Relaxed surfaces of Sn7S24Sc4Sb4 (C2/m)

Miller indices refer to the conventional cell with roughly a = 12.6 Å, b = 7.3 Å, c = 23.9 Å, beta = 121.1°. A slab's termination, or an adsorbate's site, needn't be the most stable one. Unless it was free, the lattice is the bulk crystal's, which may come from another functional.

A (001) slab (24 S, 4 Sb, 4 Sc and 7 Sn atoms), relaxed in r2SCAN+rVV10 with the first 22 atoms held:
39
Lattice="7.3792 0 0 3.6392 6.4195 0 0 0 35.0411" pbc="T T F"
S 5.66 3.298 11.788
S 3.845 0.022 11.871
S 1.915 3.334 11.871
Sb 7.412 4.318 13.193
Sb 3.817 2.224 14.458
S 3.745 0.1 15.78
S 1.934 3.209 15.78
S 0.091 0.053 15.923
S 5.569 3.245 15.863
Sn 1.888 1.1 17.315
Sc 5.585 1.101 17.335
Sc 3.712 4.316 17.335
S 3.682 2.145 18.722
S 9.252 5.39 18.821
S 7.431 2.102 18.881
S 5.493 5.428 18.881
Sb 11.011 6.415 20.201
Sn 7.353 4.284 21.432
S 3.672 2.139 23.036
S 7.359 2.184 23.059
S 5.529 5.325 23.059
S 9.151 5.332 23.063
Sb 0.246 0.144 7.518
S 5.737 1.125 8.748
S 3.808 4.436 8.748
S 2.002 1.166 8.85
S 7.544 4.395 8.934
Sc 7.516 2.225 10.321
Sc 5.642 5.441 10.321
Sn 9.338 5.44 10.317
S 0.105 0.061 11.72
Sn 3.689 0.004 24.512
Sn 1.822 3.207 24.512
Sn 5.508 3.209 24.51
S 1.879 1.095 25.977
S 5.477 1.104 25.983
S 3.662 4.22 25.983
S 7.347 4.281 25.975
Sn 3.67 2.138 27.54

A (001) slab (24 S, 4 Sb, 4 Sc and 7 Sn atoms), relaxed in r2SCAN+rVV10:
39
Lattice="7.3792 0 0 3.6392 6.4195 0 0 0 35.0057" pbc="T T F"
Sb 3.838 2.236 7.516
S 3.748 0.102 8.737
S 1.937 3.21 8.737
S 0.087 0.051 8.918
S 5.586 3.254 8.858
Sn 1.892 1.102 10.289
Sc 5.577 1.102 10.323
Sc 3.709 4.308 10.323
S 3.677 2.142 11.709
S 9.249 5.388 11.808
S 7.433 2.101 11.86
S 5.494 5.43 11.86
Sb 11.014 6.417 13.179
Sn 7.352 4.283 14.423
S 3.672 2.139 16.028
S 7.359 2.185 16.05
S 5.53 5.324 16.05
S 9.149 5.331 16.053
Sn 3.69 0 17.503
Sn 1.82 3.21 17.503
Sn 5.509 3.21 17.503
S 1.869 1.089 18.953
S 5.489 1.095 18.956
S 3.66 4.235 18.956
S 7.346 4.28 18.977
Sn 3.667 2.136 20.583
Sb 0.004 0.003 21.826
S 5.525 0.989 23.145
S 3.585 4.318 23.145
S 1.77 1.031 23.198
S 7.342 4.277 23.297
Sc 7.309 2.111 24.683
Sc 5.441 5.318 24.683
Sn 9.126 5.317 24.717
S 5.432 3.165 26.148
S 10.932 6.369 26.088
S 9.081 3.209 26.269
S 7.271 6.317 26.269
Sb 7.18 4.183 27.49
